Relaxed structures: P4/mmm TaRu(110) on I4/mcm CuAl2(110)

6 cells of TaRu(110) on 4 of CuAl2(110), with [1-10] along [1-13]; the film is strained by −2.5% and −4.5% in the plane and +4.8% along its normal. The learned potential PET-MAD placed the film on the substrate, for up to three pairs of terminations. DFT then relaxed up to 6 Å on each side of the interface, with the rest of the substrate held and the rest of the film rigid, and the same atoms of each slab alone.

The interface (48 Al, 24 Cu, 36 Ru and 36 Ta atoms), relaxed in r2SCAN+rVV10:
144
Lattice="7.1868 4.2355 0 -4.7912 8.4711 0 0 0 38.4" pbc="T T F"
Al -0.003 2.121 7.001
Al -2.399 6.357 7.001
Al 2.392 6.357 7.001
Al -0.003 10.592 7.001
Cu -1.198 4.237 7.44
Cu 1.199 4.236 7.436
Cu 3.593 4.237 7.44
Cu 5.99 4.236 7.436
Cu -3.594 8.473 7.44
Cu -1.197 8.471 7.436
Cu 1.197 8.473 7.44
Cu 3.594 8.471 7.436
Al 2.395 2.119 8.149
Al 0 6.355 8.149
Al 4.791 6.355 8.149
Al 2.395 10.59 8.149
Al -0.001 0.754 9.542
Al -0.002 3.489 9.541
Al 4.79 3.489 9.541
Al -2.397 4.99 9.542
Al 2.394 4.99 9.542
Al -2.397 7.725 9.541
Al 2.394 7.725 9.541
Al -0.001 9.226 9.542
Al 2.396 2.118 10.876
Al 0 6.354 10.876
Al 4.791 6.354 10.876
Al 2.396 10.589 10.876
Cu -1.198 4.236 11.628
Cu 1.198 4.236 11.628
Cu 3.593 4.236 11.628
Cu 5.989 4.236 11.628
Cu -3.593 8.471 11.628
Cu -1.198 8.471 11.628
Cu 1.198 8.471 11.628
Cu 3.593 8.471 11.628
Al 0 2.118 12.397
Al -2.396 6.353 12.397
Al 2.396 6.353 12.397
Al 0 10.589 12.397
Al 2.421 3.437 13.714
Al -0.003 5.032 13.714
Al 4.778 7.702 13.747
Al 4.822 5.004 13.756
Al -0.003 7.726 13.769
Al -2.386 9.211 13.774
Al 2.403 9.243 13.752
Al 2.4 11.945 13.764
Al 2.453 6.373 15.148
Al -0.01 2.091 15.15
Al -2.372 6.352 15.173
Al 0.008 10.597 15.177
Cu 1.22 4.231 15.685
Cu -1.195 4.203 15.827
Cu 3.626 4.255 15.844
Cu 1.201 8.485 15.83
Cu 5.992 4.25 15.919
Cu -3.573 8.456 15.853
Cu 3.619 8.472 15.887
Cu -1.185 8.473 15.992
Al 2.364 2.168 16.839
Al 0.064 6.29 16.802
Al 2.402 10.585 16.795
Al 4.812 6.358 17.36
Al 0.12 3.508 17.774
Al 2.329 4.945 17.79
Al 0.167 0.752 17.931
Al 2.247 7.714 17.878
Al -2.249 4.85 18.007
Al -2.456 7.606 18.02
Al 0.072 9.335 18.02
Al 4.693 3.629 18.056
Ta 2.386 10.576 19.683
Ta 1.838 2.638 19.824
Ta 0.535 5.776 19.763
Ta 3.831 7.573 20.037
Ru -0.8 3.478 20.079
Ru 3.221 4.98 20.108
Ta 5.798 5.106 20.141
Ru -2.23 6.013 20.198
Ru 1.328 8.288 20.222
Ta -1.176 8.434 20.234
Ru -3.672 8.584 20.235
Ru -0.181 10.88 20.224
Ru 1.087 4.396 22.175
Ta 2.189 6.627 22.187
Ta 0.355 1.886 22.253
Ta 3.612 3.746 22.305
Ta -1.413 4.588 22.266
Ru 6.275 3.707 22.387
Ru 4.801 6.319 22.363
Ru -0.402 7.038 22.378
Ta -3.175 7.242 22.39
Ru 3.267 8.972 22.373
Ru -1.886 9.629 22.425
Ta 0.754 9.644 22.404
Ta 1.851 2.708 24.508
Ru 4.493 2.654 24.616
Ru -0.678 3.34 24.573
Ta 5.749 5.021 24.554
Ru 3.018 5.245 24.572
Ta 0.438 5.615 24.551
Ru -2.179 5.985 24.613
Ta 4.003 7.723 24.59
Ru 1.497 7.916 24.551
Ta -1.036 8.491 24.603
Ru -3.668 8.617 24.633
Ta 2.275 10.479 24.593
Ta 0.223 1.745 26.817
Ta 3.817 3.863 26.817
Ta -1.374 4.569 26.817
Ta 2.22 6.687 26.817
Ta -2.971 7.393 26.817
Ta 0.622 9.51 26.817
Ru 1.219 4.216 26.851
Ru 4.813 6.334 26.851
Ru -0.378 7.04 26.851
Ru 3.216 9.158 26.851
Ru -1.975 9.863 26.851
Ru 1.619 11.981 26.851
Ta 2.019 2.802 29.127
Ru -0.576 3.157 29.063
Ta 5.612 4.92 29.127
Ru 3.017 5.274 29.063
Ta 0.422 5.626 29.127
Ru -2.173 5.98 29.063
Ta 4.015 7.744 29.127
Ru 1.42 8.098 29.063
Ta -1.175 8.45 29.127
Ru -3.77 8.804 29.063
Ta 2.418 10.567 29.127
Ru -0.177 10.922 29.063
Ru 1.223 4.223 31.188
Ru 4.816 6.341 31.188
Ru -0.374 7.047 31.188
Ru 3.219 9.165 31.188
Ru -1.971 9.871 31.188
Ru 1.622 11.989 31.188
Ta 0.224 1.747 31.45
Ta 3.817 3.865 31.45
Ta -1.373 4.571 31.45
Ta 2.22 6.688 31.45
Ta -2.97 7.394 31.45
Ta 0.623 9.512 31.45

The strained slab of P4/mmm TaRu(110) alone (36 Ru and 36 Ta atoms), relaxed in r2SCAN+rVV10:
72
Lattice="7.1868 4.2355 0 -4.7912 8.4711 0 0 0 25.6" pbc="T T F"
Ta 0.401 5.593 7.006
Ta 3.985 7.717 7.009
Ta 2.008 2.787 7.147
Ta 5.561 4.866 7.053
Ta -1.238 8.402 7.054
Ta 2.41 10.543 7.143
Ru -0.609 3.106 7.369
Ru 2.994 5.271 7.393
Ru -2.176 5.941 7.391
Ru 1.362 8.078 7.371
Ru -3.835 8.81 7.421
Ru -0.195 10.845 7.422
Ta 0.032 1.63 9.446
Ta -1.377 4.512 9.366
Ta 2.179 6.688 9.367
Ta 0.44 9.375 9.447
Ru 2.654 1.613 9.486
Ta 3.98 3.926 9.464
Ru 1.212 4.191 9.453
Ru 4.684 6.494 9.454
Ru -0.309 6.811 9.455
Ta -2.835 7.474 9.464
Ru 3.196 9.126 9.452
Ru 1.735 11.69 9.479
Ta 2.147 2.901 11.683
Ru -0.563 3.138 11.701
Ta 5.493 4.83 11.68
Ru 2.938 5.444 11.668
Ta 0.438 5.606 11.718
Ru -2.078 5.797 11.665
Ta 4.013 7.75 11.713
Ru 1.411 8.101 11.704
Ta -1.306 8.366 11.682
Ru -3.871 9.008 11.734
Ta 2.571 10.619 11.685
Ru -0.058 10.713 11.73
Ta 0.24 1.743 13.93
Ta 3.833 3.861 13.93
Ta -1.357 4.567 13.93
Ta 2.236 6.685 13.93
Ta -2.954 7.391 13.93
Ta 0.639 9.508 13.93
Ru 1.236 4.214 13.964
Ru 4.83 6.332 13.964
Ru -0.361 7.038 13.964
Ru 3.232 9.156 13.964
Ru -1.958 9.861 13.964
Ru 1.635 11.979 13.964
Ta 2.036 2.8 16.239
Ru -0.559 3.155 16.176
Ta 5.629 4.918 16.239
Ru 3.034 5.272 16.176
Ta 0.439 5.624 16.239
Ru -2.156 5.978 16.176
Ta 4.032 7.742 16.239
Ru 1.437 8.096 16.176
Ta -1.158 8.448 16.239
Ru -3.753 8.802 16.176
Ta 2.435 10.565 16.239
Ru -0.16 10.92 16.176
Ru 1.24 4.221 18.301
Ru 4.833 6.339 18.301
Ru -0.357 7.045 18.301
Ru 3.236 9.163 18.301
Ru -1.955 9.869 18.301
Ru 1.639 11.987 18.301
Ta 0.241 1.745 18.562
Ta 3.834 3.863 18.562
Ta -1.356 4.569 18.562
Ta 2.237 6.686 18.562
Ta -2.953 7.392 18.562
Ta 0.64 9.51 18.562

The interface (48 Al, 24 Cu, 36 Ru and 36 Ta atoms), relaxed in r2SCAN+rVV10:
144
Lattice="7.1868 4.2355 0 -4.7912 8.4711 0 0 0 38.4" pbc="T T F"
Al -0.008 0.748 6.99
Al -0.005 3.497 6.988
Al 4.786 3.498 6.988
Al -2.404 4.984 6.99
Al 2.387 4.984 6.99
Al -2.401 7.733 6.988
Al 2.391 7.733 6.988
Al -0.008 9.219 6.99
Al 2.391 2.121 8.239
Al -0.004 6.357 8.239
Al 4.787 6.357 8.239
Al 2.391 10.592 8.239
Cu -1.201 4.241 9.124
Cu 1.194 4.24 9.127
Cu 3.59 4.241 9.124
Cu 5.985 4.24 9.127
Cu -3.597 8.476 9.124
Cu -1.202 8.476 9.127
Cu 1.195 8.476 9.124
Cu 3.589 8.476 9.127
Al -0.005 2.123 9.827
Al -2.401 6.359 9.827
Al 2.39 6.359 9.827
Al -0.005 10.594 9.827
Al 2.393 3.469 11.221
Al -0.003 5.017 11.223
Al 4.788 5.017 11.223
Al -0.002 7.705 11.221
Al 4.789 7.704 11.221
Al -2.399 9.252 11.223
Al 2.392 9.252 11.223
Al 2.393 11.94 11.221
Al 0 2.118 12.547
Al -2.396 6.353 12.547
Al 2.396 6.353 12.547
Al 0 10.589 12.547
Cu 1.192 4.24 13.333
Cu 5.986 4.243 13.318
Cu 3.587 4.263 13.333
Cu -3.59 8.459 13.33
Cu -1.192 8.462 13.319
Cu 1.201 8.451 13.347
Cu 3.593 8.474 13.343
Cu -1.199 4.244 13.367
Al 2.398 2.123 14.04
Al 4.781 6.37 14.131
Al 2.397 10.578 14.088
Al 0.007 6.348 14.165
Al 0.031 0.791 15.398
Al 4.762 3.462 15.399
Al -2.421 7.7 15.441
Al -0.015 3.534 15.517
Al -2.386 4.96 15.529
Al 2.416 4.994 15.491
Al 2.391 7.726 15.517
Al 0.022 9.197 15.455
Al 2.392 2.14 16.721
Al 4.742 6.388 16.832
Al 2.43 10.543 16.777
Al 0.031 6.334 16.897
Cu 5.995 4.222 17.341
Cu -1.225 8.518 17.464
Cu 1.233 4.2 17.611
Cu -3.615 8.496 17.647
Cu 3.63 4.204 17.683
Cu 1.192 8.457 17.741
Cu 3.596 8.473 17.702
Cu -1.185 4.243 17.862
Al -0.046 2.062 18.013
Al 0.046 10.6 18.035
Al -2.393 6.446 18.066
Al 2.407 6.296 18.186
Ta 2.375 2.219 19.578
Ta 2.604 10.059 19.843
Ta 5.877 4.357 19.97
Ta 4.421 7.218 20.002
Ta -0.803 7.941 19.98
Ta 0.627 5.069 20.091
Ru 3.27 4.817 20.282
Ru -1.919 5.495 20.294
Ru 1.737 7.544 20.304
Ru -3.44 8.222 20.291
Ru -0.243 2.583 20.391
Ru 0.099 10.348 20.47
Ta 0.676 1.252 22.319
Ta 3.925 3.267 22.326
Ru 3.413 8.813 22.345
Ru 1.403 3.881 22.412
Ru 5.222 5.556 22.418
Ta 2.682 6.237 22.412
Ru -0.075 6.486 22.409
Ta -2.704 6.874 22.389
Ru -1.616 9.169 22.45
Ru 1.899 11.472 22.422
Ta -1.261 3.954 22.467
Ta 0.931 8.944 22.484
Ta 2.29 2.256 24.621
Ru -0.207 2.395 24.631
Ta 5.904 4.34 24.626
Ta 0.566 4.998 24.627
Ru -1.998 5.613 24.639
Ta 4.433 7.258 24.62
Ru 0.008 10.553 24.631
Ru 3.289 4.732 24.662
Ru 1.803 7.345 24.678
Ta -0.772 7.959 24.698
Ru -3.475 8.22 24.657
Ta 2.567 9.939 24.685
Ta 0.5 1.176 26.884
Ta 4.093 3.294 26.884
Ru 1.496 3.647 26.918
Ta -1.097 4 26.884
Ru 5.089 5.765 26.918
Ta 2.496 6.117 26.884
Ru -0.101 6.471 26.918
Ta -2.695 6.823 26.884
Ru 3.492 8.588 26.918
Ta 0.899 8.941 26.884
Ru -1.698 9.294 26.918
Ru 1.895 11.412 26.918
Ru -0.299 2.588 29.13
Ru 3.294 4.705 29.13
Ru -1.896 5.411 29.13
Ru 1.697 7.529 29.13
Ru -3.494 8.235 29.13
Ru 0.1 10.353 29.13
Ta 2.296 2.233 29.193
Ta 5.889 4.351 29.193
Ta 0.699 5.057 29.193
Ta 4.292 7.175 29.193
Ta -0.898 7.88 29.193
Ta 2.695 9.998 29.193
Ru 1.499 3.654 31.255
Ru 5.093 5.772 31.255
Ru -0.098 6.478 31.255
Ru 3.496 8.596 31.255
Ru -1.695 9.302 31.255
Ru 1.898 11.419 31.255
Ta 0.501 1.178 31.516
Ta 4.094 3.296 31.516
Ta -1.097 4.002 31.516
Ta 2.497 6.119 31.516
Ta -2.694 6.825 31.516
Ta 0.9 8.943 31.516
